Relaxed structures from a DFT study of P2 adsorbed on Al-terminated RuAl(100)

They can include metastable forms and reference structures, such as a clean host or a free molecule. Learned potentials proposed many of the starting structures, and made any amorphous part.

A slab (Al48P2Ru36), relaxed in rev-vdW-DF2 with the first 48 atoms held:
86
Lattice="10.7907 0 0 -4.1503 9.9606 0 0 0 25" pbc="T T F"
Al 0 0 6
Al 4.15 0.83 6
Al 8.3 1.66 6
Al 1.66 2.49 6
Al 5.81 3.32 6
Al -0.83 4.15 6
Al 3.32 4.98 6
Al 7.471 5.81 6
Al 0.83 6.64 6
Al 4.98 7.471 6
Al -1.66 8.3 6
Al 2.49 9.131 6
Ru 2.075 0.415 7.496
Ru 6.225 1.245 7.496
Ru -0.415 2.075 7.496
Ru 3.735 2.905 7.496
Ru 7.886 3.735 7.496
Ru 1.245 4.565 7.496
Ru 5.395 5.395 7.496
Ru -1.245 6.225 7.496
Ru 2.905 7.056 7.496
Ru 7.055 7.886 7.496
Ru 0.415 8.716 7.496
Ru 4.565 9.546 7.496
Al 0 0 8.993
Al 4.15 0.83 8.993
Al 8.3 1.66 8.993
Al 1.66 2.49 8.993
Al 5.81 3.32 8.993
Al -0.83 4.15 8.993
Al 3.32 4.98 8.993
Al 7.471 5.81 8.993
Al 0.83 6.64 8.993
Al 4.98 7.471 8.993
Al -1.66 8.3 8.993
Al 2.49 9.131 8.993
Ru 2.075 0.415 10.489
Ru 6.225 1.245 10.489
Ru -0.415 2.075 10.489
Ru 3.735 2.905 10.489
Ru 7.886 3.735 10.489
Ru 1.245 4.565 10.489
Ru 5.395 5.395 10.489
Ru -1.245 6.225 10.489
Ru 2.905 7.056 10.489
Ru 7.055 7.886 10.489
Ru 0.415 8.716 10.489
Ru 4.565 9.546 10.489
Al 10.787 0 11.968
Al 4.15 0.838 11.96
Al 8.299 1.656 11.966
Al 1.658 2.494 11.968
Al 5.814 3.314 11.965
Al -0.827 4.153 11.966
Al 3.314 4.99 11.987
Al 7.478 5.809 11.965
Al 0.855 6.636 11.996
Al 4.969 7.472 11.987
Al -1.667 8.298 11.961
Al 2.504 9.109 11.996
Ru 2.083 0.41 13.546
Ru 6.223 1.233 13.53
Ru -0.415 2.075 13.511
Ru 3.733 2.906 13.504
Ru 7.891 3.732 13.523
Ru 1.244 4.586 13.543
Ru 5.396 5.395 13.499
Ru -1.235 6.233 13.53
Ru 7.054 7.887 13.504
Ru 0.416 8.715 13.473
Ru 4.546 9.539 13.543
Ru 2.945 7.029 13.586
Al 10.775 0.001 14.78
Al 4.158 0.845 14.778
Al 8.303 1.654 14.789
Al 1.653 2.504 14.78
Al 5.804 3.328 14.775
Al -0.824 4.15 14.789
Al 7.461 5.813 14.775
Al -1.671 8.287 14.778
Al 3.31 4.876 14.899
Al 0.796 6.649 14.928
Al 5.073 7.52 14.899
Al 2.47 9.158 14.928
P 3.453 6.69 16.375
P 1.635 7.902 16.811

A slab (Al48P2Ru36), relaxed in rev-vdW-DF2 with the first 48 atoms held:
86
Lattice="10.7907 0 0 -4.1503 9.9606 0 0 0 25" pbc="T T F"
Al 0 0 6
Al 4.15 0.83 6
Al 8.3 1.66 6
Al 1.66 2.49 6
Al 5.81 3.32 6
Al -0.83 4.15 6
Al 3.32 4.98 6
Al 7.471 5.81 6
Al 0.83 6.64 6
Al 4.98 7.471 6
Al -1.66 8.3 6
Al 2.49 9.131 6
Ru 2.075 0.415 7.496
Ru 6.225 1.245 7.496
Ru -0.415 2.075 7.496
Ru 3.735 2.905 7.496
Ru 7.886 3.735 7.496
Ru 1.245 4.565 7.496
Ru 5.395 5.395 7.496
Ru -1.245 6.225 7.496
Ru 2.905 7.056 7.496
Ru 7.055 7.886 7.496
Ru 0.415 8.716 7.496
Ru 4.565 9.546 7.496
Al 0 0 8.993
Al 4.15 0.83 8.993
Al 8.3 1.66 8.993
Al 1.66 2.49 8.993
Al 5.81 3.32 8.993
Al -0.83 4.15 8.993
Al 3.32 4.98 8.993
Al 7.471 5.81 8.993
Al 0.83 6.64 8.993
Al 4.98 7.471 8.993
Al -1.66 8.3 8.993
Al 2.49 9.131 8.993
Ru 2.075 0.415 10.489
Ru 6.225 1.245 10.489
Ru -0.415 2.075 10.489
Ru 3.735 2.905 10.489
Ru 7.886 3.735 10.489
Ru 1.245 4.565 10.489
Ru 5.395 5.395 10.489
Ru -1.245 6.225 10.489
Ru 2.905 7.056 10.489
Ru 7.055 7.886 10.489
Ru 0.415 8.716 10.489
Ru 4.565 9.546 10.489
Al 4.154 0.856 11.996
Al 8.298 1.659 11.97
Al 1.683 2.503 11.995
Al 5.809 3.314 11.987
Al -0.826 4.143 11.963
Al 3.315 4.976 11.987
Al 7.467 5.812 11.964
Al 0.83 6.639 11.97
Al 4.983 7.468 11.964
Al -1.658 8.291 11.961
Al 2.482 9.132 11.963
Al 6.631 9.959 11.961
Ru 2.074 0.413 13.476
Ru 6.209 1.239 13.542
Ru -0.401 2.066 13.527
Ru 7.897 3.732 13.52
Ru 1.245 4.548 13.54
Ru 5.393 5.391 13.497
Ru -1.253 6.214 13.509
Ru 2.898 7.064 13.52
Ru 7.062 7.895 13.541
Ru 0.401 8.726 13.528
Ru 4.557 9.534 13.51
Ru 3.763 2.947 13.573
Al 10.771 0.004 14.781
Al 8.304 1.647 14.778
Al -0.821 4.145 14.79
Al 7.451 5.798 14.781
Al 0.817 6.639 14.778
Al 4.977 7.447 14.781
Al -1.649 8.283 14.781
Al 2.483 9.137 14.791
Al 4.138 0.806 14.927
Al 1.643 2.467 14.922
Al 5.911 3.306 14.894
Al 3.267 5.067 14.894
P 4.078 3.422 16.359
P 2.872 1.609 16.824

A slab (Al48P2Ru36), relaxed in rev-vdW-DF2 with the first 48 atoms held:
86
Lattice="10.7907 0 0 -4.1503 9.9606 0 0 0 25" pbc="T T F"
Al 0 0 6
Al 4.15 0.83 6
Al 8.3 1.66 6
Al 1.66 2.49 6
Al 5.81 3.32 6
Al -0.83 4.15 6
Al 3.32 4.98 6
Al 7.471 5.81 6
Al 0.83 6.64 6
Al 4.98 7.471 6
Al -1.66 8.3 6
Al 2.49 9.131 6
Ru 2.075 0.415 7.496
Ru 6.225 1.245 7.496
Ru -0.415 2.075 7.496
Ru 3.735 2.905 7.496
Ru 7.886 3.735 7.496
Ru 1.245 4.565 7.496
Ru 5.395 5.395 7.496
Ru -1.245 6.225 7.496
Ru 2.905 7.056 7.496
Ru 7.055 7.886 7.496
Ru 0.415 8.716 7.496
Ru 4.565 9.546 7.496
Al 0 0 8.993
Al 4.15 0.83 8.993
Al 8.3 1.66 8.993
Al 1.66 2.49 8.993
Al 5.81 3.32 8.993
Al -0.83 4.15 8.993
Al 3.32 4.98 8.993
Al 7.471 5.81 8.993
Al 0.83 6.64 8.993
Al 4.98 7.471 8.993
Al -1.66 8.3 8.993
Al 2.49 9.131 8.993
Ru 2.075 0.415 10.489
Ru 6.225 1.245 10.489
Ru -0.415 2.075 10.489
Ru 3.735 2.905 10.489
Ru 7.886 3.735 10.489
Ru 1.245 4.565 10.489
Ru 5.395 5.395 10.489
Ru -1.245 6.225 10.489
Ru 2.905 7.056 10.489
Ru 7.055 7.886 10.489
Ru 0.415 8.716 10.489
Ru 4.565 9.546 10.489
Al 0.008 0.003 11.96
Al 4.161 0.828 11.987
Al 8.276 1.665 11.996
Al 1.653 2.491 11.966
Al 5.816 3.311 11.987
Al -0.833 4.147 11.966
Al 3.317 4.987 11.966
Al 7.473 5.807 11.969
Al 0.831 6.644 11.966
Al 4.981 7.462 11.96
Al -1.656 8.3 11.969
Al 2.476 9.152 11.995
Ru 2.076 0.413 13.505
Ru -0.426 2.067 13.531
Ru 3.734 2.906 13.498
Ru 7.887 3.714 13.543
Ru 1.24 4.569 13.523
Ru 5.397 5.395 13.504
Ru -1.245 6.226 13.511
Ru 2.908 7.068 13.531
Ru 7.048 7.891 13.545
Ru 0.436 8.723 13.543
Ru 4.565 9.546 13.472
Ru 6.185 1.271 13.586
Al 0.01 0.013 14.778
Al 1.669 2.487 14.776
Al -0.837 4.15 14.789
Al 3.327 4.973 14.775
Al 7.478 5.796 14.78
Al 0.828 6.647 14.789
Al 4.973 7.456 14.777
Al -1.644 8.3 14.78
Al 4.058 0.78 14.9
Al 8.331 1.648 14.932
Al 5.822 3.424 14.899
Al 2.514 9.104 14.931
P 5.676 1.612 16.377
P 7.491 0.396 16.817
